Relaxed surfaces of Rb2Ni9In11 (R-3m)

Miller indices refer to the conventional cell with roughly a = 5.2 Å, c = 57.5 Å. A slab's termination, or an adsorbate's site, needn't be the most stable one. Unless it was free, the lattice is the bulk crystal's, which may come from another functional.

A (0001) slab (11 In, 9 Ni and 2 Rb atoms), relaxed in r2SCAN+rVV10:
22
Lattice="5.2028 0 0 -2.6014 4.5057 0 0 0 33.09" pbc="T T F"
Rb 0 0 7.838
In 2.601 1.502 10.059
In 0 3.004 10.06
In 0 0 12.209
Ni 2.601 0.001 12.248
Ni 1.301 2.253 12.248
Ni 3.901 2.253 12.248
In 2.601 1.502 14.391
In 0 3.004 14.391
In 0 0 16.545
Ni 2.601 0 16.545
Ni -1.301 2.253 16.545
Ni 1.301 2.253 16.545
In 2.601 1.502 18.699
In 0 3.004 18.699
Ni -1.3 2.253 20.842
Ni 1.3 2.253 20.842
Ni 0 4.505 20.842
In 0 0 20.881
In 2.601 1.502 23.03
In 0 3.004 23.031
Rb 0 0 25.252

A (01-12) slab (33 In, 27 Ni and 6 Rb atoms), relaxed in r2SCAN+rVV10 with the first 22 atoms held:
66
Lattice="5.2028 0 0 0 19.476 0 0 0 28.7727" pbc="T T F"
In 2.601 11.44 12.402
In 0 2.898 12.588
Ni 2.601 2.859 12.582
In 2.601 15.724 13.07
Rb 0 7.102 13.245
Ni 1.301 13.49 13.482
Ni 3.902 13.49 13.482
In 2.601 0.51 13.736
In 0 11.213 13.886
Ni 1.301 17.739 14.145
Ni 3.902 17.739 14.145
In 2.601 4.788 14.404
In 0 15.492 14.554
Ni 1.3 2.511 14.808
Ni 3.902 2.511 14.808
Rb 2.601 8.899 15.045
In 0 0.278 15.22
Ni 0 13.142 15.708
In 2.601 13.103 15.702
In 0 4.561 15.888
Ni 0 17.391 16.371
In 2.601 17.391 16.371
Rb 2.601 6.96 7.534
In 2.601 3.397 8.129
In 0 12.317 8.089
Ni 0 3.526 8.316
In 0 16.44 8.728
In 0 1.128 9.138
Ni 1.29 14.232 9.161
Ni 3.912 14.232 9.161
In 2.601 11.913 9.357
In 0 5.544 9.843
Ni 1.253 18.451 9.81
Ni 3.95 18.451 9.81
In 2.601 16.259 10.041
Ni 1.29 3.2 10.375
Ni 3.913 3.2 10.375
Rb 0 9.414 10.405
In 2.601 0.988 10.733
Ni 2.601 13.865 11.233
In 0 13.79 11.314
In 2.601 5.273 11.361
Ni 2.601 18.1 11.909
In 0 18.104 11.989
In 0 10.707 16.895
Ni 0 2.148 17.042
In 2.601 2.224 16.973
In 0 15.026 17.533
Rb 2.601 6.596 17.866
Ni 1.303 12.784 17.903
Ni 3.899 12.784 17.903
In 0 19.238 18.217
In 2.601 10.428 18.403
Ni 1.323 17.03 18.587
Ni 3.88 17.03 18.587
In 0 4.125 18.926
Ni 1.298 1.8 19.115
Ni 3.905 1.8 19.115
In 2.601 14.731 19.168
In 2.601 19.16 19.762
Ni 2.601 12.361 19.997
In 2.601 3.71 20.184
In 0 12.54 20.158
Ni 2.601 16.788 20.626
Rb 0 8.982 20.742
In 0 16.703 20.817

A (10-11) slab (33 In, 27 Ni and 6 Rb atoms), relaxed in r2SCAN+rVV10 with the first 26 atoms held:
66
Lattice="5.2028 0 0 -2.6014 19.3015 0 0 0 29.0412" pbc="T T F"
Ni 0 4.638 12.107
In 2.601 4.677 12.104
Ni 0 0.351 12.442
In 2.601 0.351 12.442
In 0 15.325 12.78
Ni 2.601 15.365 12.777
Rb 0 11.083 13.111
In 0 6.935 13.435
In 0 2.618 13.772
In 2.601 17.619 14.107
Ni 1.301 4.813 14.354
Ni 3.902 4.813 14.354
In 2.601 13.297 14.445
Ni 1.301 0.526 14.688
Ni 3.902 0.526 14.688
In 2.601 7.056 14.932
Ni -1.301 15.54 15.023
Ni 1.301 15.54 15.023
In 2.601 2.734 15.269
In 0 17.735 15.605
In 0 13.418 15.942
Rb 0 9.27 16.265
In 0 5.028 16.596
Ni 2.601 4.988 16.599
In 0 0.701 16.934
Ni 2.601 0.701 16.934
Rb 2.602 11.335 7.742
In -2.601 19.298 7.956
Ni 2.601 0.061 8.152
In 2.601 14.986 8.302
Ni 0 14.86 8.47
In 2.602 6.383 9.01
In 2.602 2.363 9.183
In 0 17.193 9.43
Ni 1.284 4.422 9.967
Ni 3.919 4.422 9.967
In 0 12.841 9.963
Ni 1.325 0.153 10.203
Ni 3.878 0.153 10.203
In 0 6.715 10.346
Ni -1.301 15.174 10.563
Ni 1.301 15.174 10.563
In 0 2.33 10.745
In 2.601 17.382 11.097
In 2.601 13.036 11.432
Rb 2.601 9.071 11.472
In 2.601 15.674 17.209
Ni 0 15.752 17.297
Rb 2.601 11.3 17.927
In 2.601 7.293 17.971
In 2.601 2.977 18.299
In 0 18.044 18.674
Ni 1.294 5.157 18.824
Ni 3.909 5.156 18.824
In -0.001 13.687 19.034
Ni 1.265 0.913 19.106
Ni 3.938 0.913 19.106
Ni -1.319 15.962 19.392
Ni 1.319 15.962 19.392
In 0 7.471 19.459
In 0 3.021 19.903
In 2.601 18.127 20.016
In 2.601 13.998 20.383
Ni 0 5.375 20.881
In 2.601 5.308 21.074
Rb 2.601 8.984 21.641

A (02-21) slab (55 In, 45 Ni and 10 Rb atoms), relaxed in r2SCAN+rVV10 with the first 44 atoms held:
110
Lattice="5.2028 0 0 -2.6014 38.5152 0 0 0 27.992" pbc="T T F"
In 0 25.593 11.788
Rb 0 29.751 11.95
Ni 1.3 14.785 12.117
Ni 3.902 14.785 12.117
In 0 34.003 12.116
Ni 2.601 34.042 12.118
Ni 1.301 19.082 12.285
Ni 3.902 19.082 12.285
In 0 38.339 12.285
Ni 2.601 38.339 12.285
Ni 0 4.121 12.452
In 2.601 4.161 12.454
Ni -1.301 23.379 12.453
Ni 1.301 23.379 12.453
Rb 2.601 8.413 12.62
In 2.601 12.57 12.782
In 2.601 16.897 12.951
In 2.601 21.208 13.119
In 2.601 25.539 13.289
In 2.601 31.794 13.533
In 2.601 36.126 13.702
In 0 1.921 13.87
In 0 6.248 14.039
Rb 0 10.406 14.201
In 0 14.657 14.367
Ni 2.601 14.697 14.369
Ni -1.301 33.955 14.368
Ni 1.301 33.955 14.368
In 0 18.994 14.536
Ni 2.601 18.994 14.536
Ni -1.301 38.252 14.536
Ni 1.301 38.252 14.536
Ni 1.301 4.033 14.704
Ni 3.902 4.033 14.704
In 0 23.331 14.705
Ni 2.601 23.291 14.703
Rb 0 27.583 14.871
In 0 31.74 15.034
In 0 36.067 15.202
In 2.601 1.862 15.371
In 2.601 6.194 15.54
In 2.601 12.449 15.784
In 2.601 16.78 15.953
In 2.601 21.091 16.121
Rb 0 7.223 6.876
In 0 3.96 7.978
Ni 2.601 4.265 8.138
In 0 32.164 9.122
In 2.601 1.982 9.224
Rb 2.601 10.951 9.202
In 0 36.32 9.292
In 2.601 6.483 9.408
Rb 2.601 26.926 9.414
In 2.601 14.777 9.858
Ni 0 14.714 10.025
In 2.601 19.141 10.013
Ni -1.309 34.179 9.961
Ni 1.309 34.179 9.961
Ni -1.273 38.444 10.112
Ni 1.273 38.444 10.112
Ni 1.315 4.202 10.216
Ni 3.887 4.202 10.216
Ni 0 19.153 10.196
In 2.601 23.346 10.174
Ni 0 23.538 10.342
In 2.601 31.9 10.423
In 2.601 36.289 10.641
In 0 2.041 10.848
In 0 6.357 10.961
In 0 12.541 11.296
In 0 16.92 11.29
In 0 21.293 11.472
In 2.601 25.417 16.352
In 2.601 33.798 16.548
Ni 1.295 14.605 16.588
Ni 3.907 14.605 16.588
Ni 0 33.865 16.634
In 2.601 38.162 16.721
Ni 1.287 18.915 16.769
Ni 3.916 18.915 16.769
Ni 0 38.159 16.811
In 0 3.996 16.893
Ni -1.308 23.188 16.859
Ni 1.308 23.188 16.859
Ni 2.601 3.925 16.977
Rb 0 8.425 17.268
In 0 12.308 17.342
In 0 16.689 17.602
In 0 21.151 17.703
In 0 25.19 17.765
In 0 31.529 18.028
In 0 35.979 18.27
In 2.601 1.697 18.443
In 2.601 6.089 18.616
Ni 0 14.42 18.698
Ni -1.295 33.81 18.729
Ni 1.295 33.81 18.729
In 2.601 14.586 18.844
Ni 0 18.891 18.814
Rb 2.601 28.102 18.868
Ni -1.358 38.07 18.931
Ni 1.358 38.07 18.931
In 2.601 18.819 19.02
Ni 1.291 3.814 19.08
Ni 3.912 3.814 19.08
In 2.601 31.728 19.324
In 2.601 35.877 19.605
In 0 1.676 19.784
Rb 2.601 11.104 19.807
In 0 5.833 19.933

A (11-23) slab (55 In, 45 Ni and 10 Rb atoms), relaxed in r2SCAN+rVV10 with the first 46 atoms held:
110
Lattice="9.0114 0 0 -1.5019 19.418 0 0 0 29.9412" pbc="T T F"
In 3.004 17.675 12.393
Ni 7.51 17.675 12.393
In 1.502 0.395 12.682
In 7.51 0.395 12.682
Ni 0 2.519 12.969
In 4.506 2.558 12.974
Ni 0.751 13.24 13.106
Ni 5.257 13.24 13.105
In 1.502 4.691 13.262
In 7.51 4.686 13.262
Rb 4.506 6.775 13.544
Ni 0.751 17.501 13.682
Ni 5.257 17.501 13.682
Rb 7.51 8.809 13.819
In 1.502 10.894 14.101
In 4.506 10.898 14.102
Ni 2.253 2.345 14.257
Ni 6.758 2.345 14.258
In 7.51 13.026 14.389
Ni 3.003 13.065 14.394
In 1.502 15.19 14.682
In 4.506 15.189 14.682
Ni 3.004 17.327 14.971
In 7.51 17.327 14.971
In 3.004 0.047 15.26
In 6.008 0.046 15.26
Ni 4.506 2.17 15.547
In 0 2.21 15.552
Ni 0.751 12.891 15.683
Ni 5.257 12.891 15.684
In 3.004 4.338 15.84
In 6.008 4.342 15.84
Rb 0 6.427 16.122
Ni 0.751 17.153 16.26
Ni 5.257 17.153 16.26
Rb 3.004 8.461 16.397
In 0 10.55 16.679
In 6.008 10.545 16.679
Ni 2.253 1.996 16.836
Ni 6.758 1.996 16.835
In 3.004 12.678 16.967
Ni 7.509 12.717 16.972
In 0 14.841 17.26
In 6.008 14.841 17.26
In 3.004 16.978 17.549
Ni 7.51 16.978 17.549
Rb 7.861 11.092 7.007
Ni 0.75 13.782 8.384
In 4.663 11.98 8.688
Ni 5.368 18.031 8.857
In 1.757 11.453 9.166
In 7.418 13.899 9.281
Ni 6.879 3.129 9.45
Ni 2.916 13.767 9.363
In 4.513 15.758 9.392
Rb 4.245 8.408 9.496
In 1.5 16.006 9.458
In 6.12 0.775 9.84
In -1.357 17.99 9.794
Ni 3.12 17.995 9.876
In 3.152 0.715 10.19
In 0.14 2.985 10.407
Ni 4.635 2.835 10.467
In 3.071 4.861 10.65
In 6.046 5.165 10.631
Rb 0.132 7.292 10.553
Ni 0.718 13.551 10.614
Ni 5.246 13.62 10.58
Ni 5.286 17.846 11.123
Ni 0.793 17.867 11.084
In 5.978 11.24 11.443
In -0.038 11.187 11.516
Ni 2.288 2.659 11.666
Ni 6.792 2.684 11.702
Ni 7.518 13.412 11.848
In 3.011 13.317 11.856
In 6.02 15.547 12.119
In 0.006 15.56 12.098
In -0.042 19.105 17.819
In 5.989 19.106 17.842
Ni -0.016 1.828 18.094
In 4.496 1.919 18.083
Ni 0.713 12.557 18.227
Ni 5.233 12.558 18.252
In 7.548 4.054 18.424
In 1.535 3.972 18.497
Ni 0.776 16.817 18.843
Ni 5.281 16.805 18.818
Ni 6.78 1.69 19.337
Rb 7.315 7.948 19.349
In 4.41 10.4 19.324
Ni 2.266 1.581 19.387
In 1.404 10.126 19.351
Ni 2.85 12.424 19.482
In 7.375 12.341 19.558
In 4.482 14.347 19.919
In 1.467 14.64 19.988
Ni 3.113 16.643 20.063
In 7.641 16.58 20.136
In 1.62 18.755 20.316
Rb 3.207 6.86 20.451
Ni 0.667 12.277 20.479
Ni 4.565 1.481 20.572
In 0.085 1.435 20.669
In 4.591 18.781 20.664
In 5.702 3.835 20.758
Ni 5.341 16.421 21.043
In 2.823 3.278 21.244
Ni 6.778 1.626 21.592
Rb 8.647 4.308 22.894

A (10-14) slab (33 In, 27 Ni and 6 Rb atoms), relaxed in r2SCAN+rVV10 with the first 26 atoms held:
66
Lattice="5.2028 0 0 0 20.1589 0 0 0 29.8021" pbc="T T F"
In 2.601 3.954 12.251
In 0 17.473 12.751
Ni 2.601 17.473 12.751
In 2.601 10.833 13.25
In 2.601 19.98 13.541
Ni 1.3 2.091 13.62
Ni 3.902 2.091 13.62
In 0 4.406 13.683
In 0 13.331 14.044
Ni 2.601 13.369 14.032
Rb 2.601 6.862 14.49
In 2.601 15.862 14.827
Ni 1.301 18.145 14.901
Ni 3.902 18.145 14.901
In 0 0.268 14.975
Rb 0 9.269 15.312
Ni 0 2.762 15.77
In 2.601 2.8 15.758
In 2.601 11.724 16.119
Ni 1.301 14.04 16.182
Ni 3.902 14.04 16.182
In 0 16.31 16.261
In 0 5.297 16.552
Ni 0 18.816 17.052
In 2.601 18.816 17.052
In 0 12.176 17.551
In 0 2.586 8.239
In 2.601 16.158 8.452
Ni 0 16.278 8.624
Rb 2.601 9.064 9.135
In 0 18.755 9.129
In 2.601 3.142 9.366
Ni 1.312 0.781 9.466
Ni 3.89 0.781 9.466
In 2.601 12.386 9.676
Ni 0 12.013 9.878
Rb 0 5.856 10.324
In 0 14.466 10.385
Ni 1.278 16.81 10.608
Ni 3.925 16.81 10.608
In 2.601 19.042 10.65
Ni 2.601 1.402 11.473
In 0 1.483 11.526
In 0 10.262 11.694
Ni 1.293 12.693 11.911
Ni 3.91 12.693 11.911
In 2.601 14.978 11.959
In 0 1.165 17.864
Ni 1.311 3.431 17.895
Ni 3.892 3.431 17.895
In 2.601 5.838 18.11
Ni 0 14.744 18.342
In 2.601 14.662 18.276
Ni 1.335 19.481 19.126
Ni 3.867 19.481 19.126
In 0 17.274 19.182
In 2.601 1.541 19.443
Rb 2.601 10.34 19.52
Ni 2.601 4.021 19.9
In 0 3.7 20.123
Ni 1.305 15.387 20.346
Ni 3.898 15.387 20.346
In 0 13.04 20.444
Rb 0 7.053 20.544
In 2.601 17.632 20.472
In 2.601 13.594 21.598

A (02-21) slab (55 In, 45 Ni and 10 Rb atoms), relaxed in r2SCAN+rVV10 with the first 32 atoms held:
110
Lattice="5.2028 0 0 -2.6014 38.5152 0 0 0 26.9116" pbc="T T F"
Rb 2.601 8.413 11.54
In 2.601 12.57 11.702
In 2.601 16.897 11.871
In 2.601 21.208 12.039
In 2.601 25.539 12.208
In 2.601 31.794 12.452
In 2.601 36.126 12.621
In 0 1.921 12.79
In 0 6.248 12.958
Rb 0 10.406 13.121
In 0 14.657 13.287
Ni 2.601 14.697 13.289
Ni -1.301 33.955 13.288
Ni 1.301 33.955 13.288
In 0 18.994 13.456
Ni 2.601 18.994 13.456
Ni -1.301 38.252 13.456
Ni 1.301 38.252 13.456
Ni 1.301 4.033 13.624
Ni 3.902 4.033 13.624
In 0 23.331 13.625
Ni 2.601 23.291 13.623
Rb 0 27.583 13.791
In 0 31.74 13.953
In 0 36.067 14.122
In 2.601 1.862 14.29
In 2.601 6.194 14.459
In 2.601 12.449 14.703
In 2.601 16.78 14.872
In 2.601 21.091 15.041
In 2.601 25.418 15.21
Rb 2.601 29.575 15.372
Rb 2.601 10.858 8.058
In 0 32.148 8.072
Rb 2.601 26.849 8.185
In 0 36.309 8.207
In 2.601 2.093 8.371
In 2.601 6.263 8.537
In 2.601 14.749 8.804
Ni -1.293 34.171 8.91
Ni 1.293 34.171 8.91
Ni 0 14.706 8.965
In 2.601 19.17 8.954
Ni 0 19.157 9.126
In 2.601 23.364 9.141
Ni -1.247 38.43 9.055
Ni 1.247 38.43 9.055
Ni 1.314 4.175 9.236
Ni 3.889 4.175 9.236
Ni 0 23.557 9.284
In 2.601 31.893 9.381
In 2.601 36.287 9.549
In 0 2.013 9.711
In 0 6.394 9.866
In 0 12.52 10.194
In 0 16.912 10.21
In 0 21.302 10.401
In 0 25.665 10.644
Rb 0 29.551 10.726
Ni 2.601 34.058 11.013
Ni 1.298 14.775 11.066
Ni 3.905 14.775 11.066
In 0 33.992 11.096
Ni -1.283 19.075 11.217
Ni 1.283 19.075 11.217
Ni 2.601 38.344 11.18
Ni 0 4.111 11.345
In 0 38.341 11.266
In 2.601 4.15 11.431
Ni -1.298 23.386 11.402
Ni 1.298 23.386 11.402
Ni 1.298 14.602 15.509
Ni 3.905 14.602 15.509
In 2.601 33.839 15.48
Ni 0 33.877 15.567
In 2.601 38.163 15.645
Ni 1.283 18.913 15.695
Ni 3.919 18.913 15.695
Ni 0 38.159 15.732
In 0 3.996 15.816
Ni -1.298 23.213 15.846
Ni 1.298 23.213 15.846
Ni 2.601 3.93 15.899
Rb 0 8.437 16.186
In 0 12.323 16.267
In 0 16.686 16.511
In 0 21.076 16.702
In 0 25.468 16.718
In 0 31.594 17.045
In 0 35.975 17.201
In 2.601 1.701 17.362
In 2.601 6.095 17.531
Ni 0 14.431 17.628
Ni -1.314 33.813 17.676
Ni 1.314 33.813 17.676
In 2.601 14.624 17.77
Ni 0 18.831 17.785
Ni 0 23.282 17.947
Ni -1.355 38.073 17.857
Ni 1.355 38.073 17.857
Ni 1.293 3.817 18.002
Ni 3.91 3.817 18.002
In 2.601 18.818 17.957
In 2.601 23.24 18.107
In 2.601 31.725 18.375
In 2.601 35.895 18.541
In 0 1.679 18.704
Rb 2.601 11.14 18.727
In 0 5.84 18.839
Rb 2.601 27.13 18.853

A (11-20) slab (44 In, 36 Ni and 8 Rb atoms), relaxed in r2SCAN+rVV10 with the first 38 atoms held:
88
Lattice="9.0114 0 0 3.0038 19.2429 0 0 0 26.3062" pbc="T T F"
In 0 0 11.852
Ni 4.506 0 11.852
In 3.004 2.157 11.852
In 6.008 2.157 11.852
Ni 4.506 4.3 11.852
In 9.011 4.34 11.852
In 3.004 6.487 11.852
In 6.008 6.492 11.852
Rb 9.011 8.595 11.852
Rb 3.004 10.648 11.852
In 6.008 12.751 11.852
In 9.011 12.756 11.852
In 3.004 14.903 11.852
Ni 7.509 14.943 11.852
In 6.008 17.086 11.852
In 9.011 17.086 11.852
Ni 2.253 0 13.153
Ni 6.759 0 13.153
Ni 2.253 4.3 13.153
Ni 6.758 4.3 13.153
Ni 5.257 14.943 13.153
Ni 9.763 14.943 13.153
Ni 0 0 14.454
In 4.506 0 14.454
In 1.502 2.157 14.454
In 7.51 2.157 14.454
In 4.506 4.34 14.454
Ni 9.012 4.3 14.454
In 1.502 6.492 14.454
In 7.51 6.487 14.454
Rb 4.506 8.595 14.454
Rb 7.51 10.648 14.454
In 4.506 12.756 14.454
In 10.513 12.751 14.454
Ni 3.003 14.943 14.454
In 7.51 14.903 14.454
In 4.506 17.086 14.454
In 10.513 17.086 14.454
Ni 2.3 0.012 8.327
Ni 6.655 4.264 8.311
Ni 9.699 14.948 8.324
Rb 4.164 8.285 8.476
Rb 7.603 10.854 8.586
In 7.447 1.985 9.085
In 1.478 2.266 9.148
In 7.373 6.561 9.111
In 4.524 16.987 9.131
In 10.496 17.228 9.122
In 4.62 0.01 9.229
In 4.363 4.24 9.238
In 10.573 12.741 9.229
In 4.501 12.933 9.198
In 7.386 14.982 9.236
Ni 8.839 4.224 9.331
In 1.291 6.294 9.323
Ni 2.91 14.997 9.329
Ni 3.099 19.241 9.321
Ni 2.276 0 10.581
Ni 2.227 4.271 10.561
Ni 6.72 4.285 10.591
Ni 5.238 14.973 10.562
Ni 9.733 14.965 10.59
Ni 9.779 19.238 10.559
Ni 6.782 0 15.725
Ni 2.214 4.285 15.715
Ni 6.732 4.271 15.745
Ni 5.227 14.965 15.716
Ni 9.744 14.973 15.744
Ni 5.274 19.238 15.747
Ni 4.333 4.224 16.975
In 5.796 6.294 16.984
Ni 7.416 14.997 16.978
Ni 7.605 19.241 16.985
In 0.114 0.01 17.077
In 8.868 4.24 17.068
In 6.067 12.741 17.077
In 9.007 12.933 17.108
In 2.88 14.982 17.07
In 2.941 1.985 17.221
In 5.983 2.266 17.158
In 2.867 6.561 17.195
In 9.03 16.987 17.175
In 5.99 17.228 17.184
Rb 3.097 10.854 17.72
Rb 8.67 8.285 17.83
Ni 6.806 0.012 17.979
Ni 2.149 4.264 17.995
Ni 5.193 14.948 17.982

A (20-25) slab (55 In, 45 Ni and 10 Rb atoms), relaxed in r2SCAN+rVV10 with the first 50 atoms held:
110
Lattice="5.2028 0 0 -2.6014 39.2117 0 0 0 28.9352" pbc="T T F"
In 2.601 18.208 12.048
In 2.601 33.42 12.141
Ni 0 0.863 12.372
In 2.601 0.863 12.372
Ni -1.301 20.469 12.372
Ni 1.301 20.469 12.372
In 0 7.518 12.604
In 0 22.729 12.696
In 2.601 13.953 12.879
Rb 2.601 29.336 12.937
Ni 1.301 16.248 13.196
Ni 3.902 16.248 13.196
In 0 35.815 13.203
Ni 2.601 35.854 13.196
In 0 3.268 13.433
In 0 18.495 13.522
Ni 1.301 5.515 13.76
Ni 3.902 5.515 13.76
Ni 0 25.121 13.76
In 2.601 25.16 13.752
Rb 0 31.639 14.018
In 2.601 7.81 14.077
In 2.601 38.245 14.259
In 0 14.246 14.352
Ni 1.301 1.294 14.583
Ni 3.902 1.294 14.583
Ni 0 20.9 14.583
In 2.601 20.9 14.583
In 0 27.555 14.815
In 2.601 3.555 14.908
Rb 0 10.162 15.149
In 2.601 33.991 15.09
In 2.601 16.641 15.415
Ni 0 16.68 15.407
Ni -1.301 36.285 15.407
Ni 1.301 36.285 15.407
In 0 23.305 15.644
In 0 38.533 15.734
Ni 2.601 5.946 15.971
In 0 5.986 15.963
Ni -1.301 25.552 15.971
Ni 1.301 25.552 15.971
Rb 2.601 12.464 16.23
In 2.601 27.847 16.288
In 0 19.071 16.471
In 0 34.283 16.563
In 0 1.726 16.795
Ni 2.601 1.726 16.795
Ni -1.301 21.332 16.795
Ni 1.301 21.332 16.795
Rb 0 26.934 7.644
In 0 0.027 7.953
Ni 2.601 0.116 8.147
In 2.601 6.582 8.466
In 2.601 34.919 8.795
In 2.601 2.527 8.909
Rb 2.601 31.092 8.985
Ni 0 34.874 8.974
In 0 23.992 9.424
Ni 1.288 4.656 9.488
Ni 3.915 4.656 9.488
Ni 2.601 24.362 9.479
In 0 7.013 9.642
In 0 37.305 9.65
In 0 19.993 10.132
Ni 1.328 0.422 10.167
Ni 3.875 0.422 10.167
Ni 2.601 20.028 10.318
In 2.601 26.76 10.303
Rb 0 12.977 10.406
In 0 2.641 10.454
In 0 33.058 10.707
Rb 2.601 9.57 10.836
In 0 16.319 10.902
Ni -1.302 35.429 11.008
Ni 1.302 35.429 11.008
Ni 2.601 15.849 11.139
In 2.601 22.414 11.075
In 2.601 37.678 11.291
Ni 0 5.065 11.548
In 2.601 5.133 11.611
Ni -1.309 24.701 11.569
Ni 1.309 24.701 11.569
In 0 26.976 11.796
In 2.601 8.412 17.11
In 2.601 23.491 17.276
In 0 14.844 17.386
Ni 1.3 17.148 17.525
Ni 3.902 17.148 17.525
Ni 0 36.748 17.629
In 2.601 36.672 17.559
In 2.601 4.099 17.929
In 2.601 19.366 17.88
Ni 2.601 25.917 18
Ni 1.311 6.309 18.1
Ni 3.892 6.309 18.1
In 0 25.556 18.215
In 0 8.465 18.425
Rb 2.601 32.296 18.365
In 2.601 15.29 18.658
Rb 0 28.909 18.714
In 0 39.168 18.744
Ni 1.256 2.143 18.941
Ni 3.947 2.143 18.941
In 0 4.399 19.267
In 0 34.834 19.538
Ni -1.306 37.169 19.693
Ni 1.306 37.169 19.693
In 0 0.17 20.089
In 2.601 35.262 20.759

A (20-25) slab (55 In, 45 Ni and 10 Rb atoms), relaxed in r2SCAN+rVV10 with the first 44 atoms held:
110
Lattice="5.2028 0 0 -2.6014 39.2117 0 0 0 26.7736" pbc="T T F"
Rb 0 29.913 11.301
In 2.601 6.084 11.36
In 2.601 36.52 11.542
In 0 12.52 11.634
Ni 0 19.174 11.866
In 2.601 19.174 11.866
Ni -1.301 38.78 11.866
Ni 1.301 38.78 11.866
In 0 25.829 12.098
In 2.601 1.829 12.19
Rb 0 8.436 12.431
In 2.601 32.265 12.372
In 2.601 14.915 12.697
Ni 0 14.954 12.69
Ni -1.301 34.56 12.689
Ni 1.301 34.56 12.689
In 0 21.579 12.927
In 0 36.807 13.016
In 0 4.26 13.246
Ni 2.601 4.221 13.253
Ni -1.301 23.827 13.254
Ni 1.301 23.827 13.254
Rb 2.601 10.738 13.512
In 2.601 26.121 13.571
In 0 17.345 13.753
In 0 32.557 13.846
In 0 0 14.077
Ni 2.601 0 14.077
Ni -1.301 19.606 14.077
Ni 1.301 19.606 14.077
In 2.601 6.655 14.309
In 2.601 21.866 14.401
In 0 13.091 14.583
Rb 0 28.473 14.642
Ni 1.3 15.385 14.901
Ni 3.902 15.385 14.901
Ni 0 34.991 14.901
In 2.601 34.952 14.908
In 2.601 2.405 15.138
In 2.601 17.633 15.227
Ni 1.3 4.652 15.465
Ni 3.902 4.652 15.465
In 0 24.297 15.457
Ni 2.601 24.258 15.465
Rb 2.601 6.011 7.137
In 0 31.79 7.813
Rb 2.601 27.786 8.231
In 0 14.037 8.301
Ni -1.333 33.862 8.424
Ni 1.333 33.862 8.424
Rb 0 10.142 8.53
Ni 2.601 14.076 8.497
In 2.601 20.666 8.516
In 2.601 36.126 8.455
In 2.601 3.078 8.925
Ni 0 3.446 8.981
Ni -1.365 22.896 8.999
Ni 1.365 22.896 8.999
In 0 25.09 9.039
In 2.601 16.536 9.195
In 2.601 31.713 9.306
In 0 38.324 9.594
Ni 1.334 18.739 9.728
Ni 3.869 18.739 9.728
Ni 2.601 38.271 9.74
In 0 5.849 9.798
In 0 20.947 9.937
In 2.601 12.178 10.178
Ni 1.301 14.54 10.501
Ni 3.901 14.54 10.501
In 0 34.177 10.539
Ni 2.601 34.162 10.466
In 0 1.481 10.553
In 0 16.766 10.763
Ni 0 23.39 11.029
Ni 1.292 3.803 11.063
Ni 3.911 3.803 11.063
In 2.601 23.555 11.087
In 0 7.023 15.703
In 0 37.429 15.99
In 2.601 13.452 16.219
In 0 19.956 16.232
Ni 1.278 0.434 16.279
Ni 3.925 0.434 16.279
Ni 2.601 20.012 16.306
In 2.601 26.651 16.639
In 0 2.751 16.802
In 0 33.014 16.799
Ni -1.263 35.416 16.992
Ni 1.263 35.416 16.992
Ni 2.601 15.899 17.08
In 0 16.083 17.069
Rb 2.601 9.438 17.206
In 2.601 22.405 17.411
Ni 0 5.172 17.496
In 2.601 37.536 17.547
Ni -1.283 24.577 17.612
Ni 1.283 24.577 17.612
In 2.601 5.143 17.698
In 0 26.765 17.988
In 2.601 33.528 18.021
Ni 0 0.73 18.303
In 2.601 18.128 18.282
Ni -1.287 20.401 18.346
Ni 1.287 20.401 18.346
Rb 2.601 29.906 18.378
In 2.601 0.833 18.488
In 0 22.621 18.789
In 0 7.177 18.875
Rb 0 13.176 18.95
